Relaxed structures from a DFT study of gaseous ZrI4; name: zirconium tetraiodide

They can include metastable forms and fragments. An ion may have rearranged or come apart. Learned potentials proposed many of the starting structures.

The neutral form of ZrI4 (4 I and 1 Zr atoms, singlet), relaxed in ωB97X-D3(BJ):
5
pbc="F F F"
Zr 0.001 -0.001 0
I 0.629 -2.557 0.141
I 0.108 0.793 -2.511
I 1.702 1.406 1.44
I -2.44 0.359 0.928

The cation of ZrI4 (4 I and 1 Zr atoms, charge +1, doublet), relaxed in ωB97X-D3(BJ):
5
pbc="F F F"
Zr 0.243 -0.12 0.16
I 0.759 -2.659 0.195
I -0.498 0.882 -2.237
I 1.87 1.373 1.514
I -2.373 0.524 0.368

The anion of ZrI4 (4 I and 1 Zr atoms, charge -1, doublet), relaxed in ωB97X-D3(BJ):
5
pbc="F F F"
Zr 0.002 -0.002 0
I 0.625 -2.665 -0.014
I 0.171 0.808 -2.606
I 1.644 1.67 1.408
I -2.441 0.189 1.213
